Relaxed surfaces of TiCaN2 (I-42d)

Miller indices refer to the conventional cell with roughly a = 5.5 Å, c = 7.5 Å. A slab's termination, or an adsorbate's site, needn't be the most stable one. Unless it was free, the lattice is the bulk crystal's, which may come from another functional.

A (101) slab (6 Ca, 12 N and 6 Ti atoms), relaxed in r2SCAN with the first 8 atoms held:
24
Lattice="5.3781 0 0 2.689 4.783 0 0 0 27.4851" pbc="T T F"
N 1.345 0.091 11.958
Ti 5.378 3.519 12.192
N 4.423 1.945 12.748
Ti 5.378 0.371 13.304
N 6.723 3.799 13.538
Ca 2.689 2.007 14.416
N 0.955 0.433 14.971
Ca 5.378 3.643 15.527
Ti 2.869 1.88 7.815
N 7.128 3.319 7.807
N 2.132 0.462 8.702
Ti 5.614 3.517 8.932
N 4.23 2.227 9.022
Ca 5.441 0.123 9.54
N 6.445 3.523 10.64
Ca 2.727 1.74 10.914
Ti 5.344 0.479 16.599
N 4.076 1.936 16.594
N 7.076 3.749 17.456
Ti 2.592 2.041 17.897
N 1.201 0.711 18.052
Ca 5.037 3.408 18.475
N 3.491 2.13 19.514
Ca 4.986 0.205 19.579

A (102) slab (14 Ca, 28 N and 14 Ti atoms), relaxed in r2SCAN:
56
Lattice="5.3781 0 0 0 13.3521 0 0 0 25.0406" pbc="T T F"
Ti 2.326 1.269 7.836
N 0.915 0.242 7.861
Ti 2.792 4.638 7.924
N 1.093 9.65 7.899
N 1.823 3.081 8.169
Ca 2.852 8.272 8.232
Ca 2.287 11.533 8.199
N 1.816 6.096 8.381
Ca 5.195 2.313 9.118
N 4.153 4.485 9.148
N 3.393 0.632 9.23
Ti 0.199 5.816 9.429
Ti 0.222 9.214 9.396
N 4.007 10.414 9.474
N 4.701 7.446 9.576
Ca 5.128 12.533 9.689
N 1.714 8.767 10.654
Ca 2.503 3.42 10.799
N 1.704 11.81 10.805
Ti 2.497 0.169 10.898
Ca 2.863 6.694 10.856
N 1.095 1.513 11.018
Ti 2.883 10.198 10.988
N 0.931 5.309 11.133
N 3.997 13.292 12.089
Ca 0.162 7.898 12.237
Ti 5.223 1.368 12.439
N 4.199 3.018 12.52
N 3.965 9.694 12.52
Ti 5.223 4.668 12.602
Ca 0.162 11.49 12.804
N 3.997 6.097 12.952
N 0.931 0.728 13.908
N 1.095 4.524 14.022
Ti 2.497 5.867 14.143
Ti 2.883 9.191 14.052
Ca 2.503 2.616 14.241
N 1.704 7.578 14.235
Ca 2.863 12.695 14.185
N 1.714 10.621 14.387
Ca 5.128 6.856 15.351
N 4.701 11.942 15.465
Ti 0.199 0.22 15.612
N 4.007 8.974 15.567
Ti 0.222 10.174 15.644
N 3.393 5.404 15.81
N 4.153 1.552 15.892
Ca 5.195 3.723 15.923
N 1.816 13.292 16.659
Ca 2.287 7.855 16.841
Ca 2.852 11.117 16.809
N 1.823 2.955 16.872
Ti 2.792 1.398 17.117
N 1.093 9.739 17.142
Ti 2.326 4.768 17.205
N 0.915 5.795 17.18

A (112) slab (8 Ca, 16 N and 8 Ti atoms), relaxed in r2SCAN with the first 12 atoms held:
32
Lattice="5.4871 0 0 0 7.6057 0 0 0 25.9856" pbc="T T F"
Ti 5.271 0 11.135
Ca 2.528 1.901 11.135
Ca 5.271 3.803 11.135
Ti 2.528 5.704 11.135
N 0.198 0.275 12.993
N 2.942 5.429 12.993
N 3.323 2.177 13.39
N 0.58 3.528 13.39
Ca 2.42 0 13.877
Ti 5.163 1.901 13.877
Ti 2.42 3.803 13.877
Ca 5.163 5.704 13.877
N 0.156 0.061 7.941
N 0.683 3.449 8.079
Ti 2.506 3.499 8.303
N 3.278 1.906 8.535
Ca 2.404 7.493 8.504
Ti 5.247 1.728 8.56
Ca 5.215 5.535 8.625
N 3.224 4.509 9.764
N 0.297 1.675 10.416
N 0.683 5.932 10.728
N 3.366 7.358 10.796
N 3.871 7.107 15.388
N 3.148 4.022 15.741
N 1.092 6.185 15.909
N 0.033 1.733 15.95
Ca 3.009 1.805 16.236
Ti 2.944 5.82 16.43
Ti 5.282 7.343 16.582
Ca 0.017 4.104 16.65
N 4.277 6.159 17.711
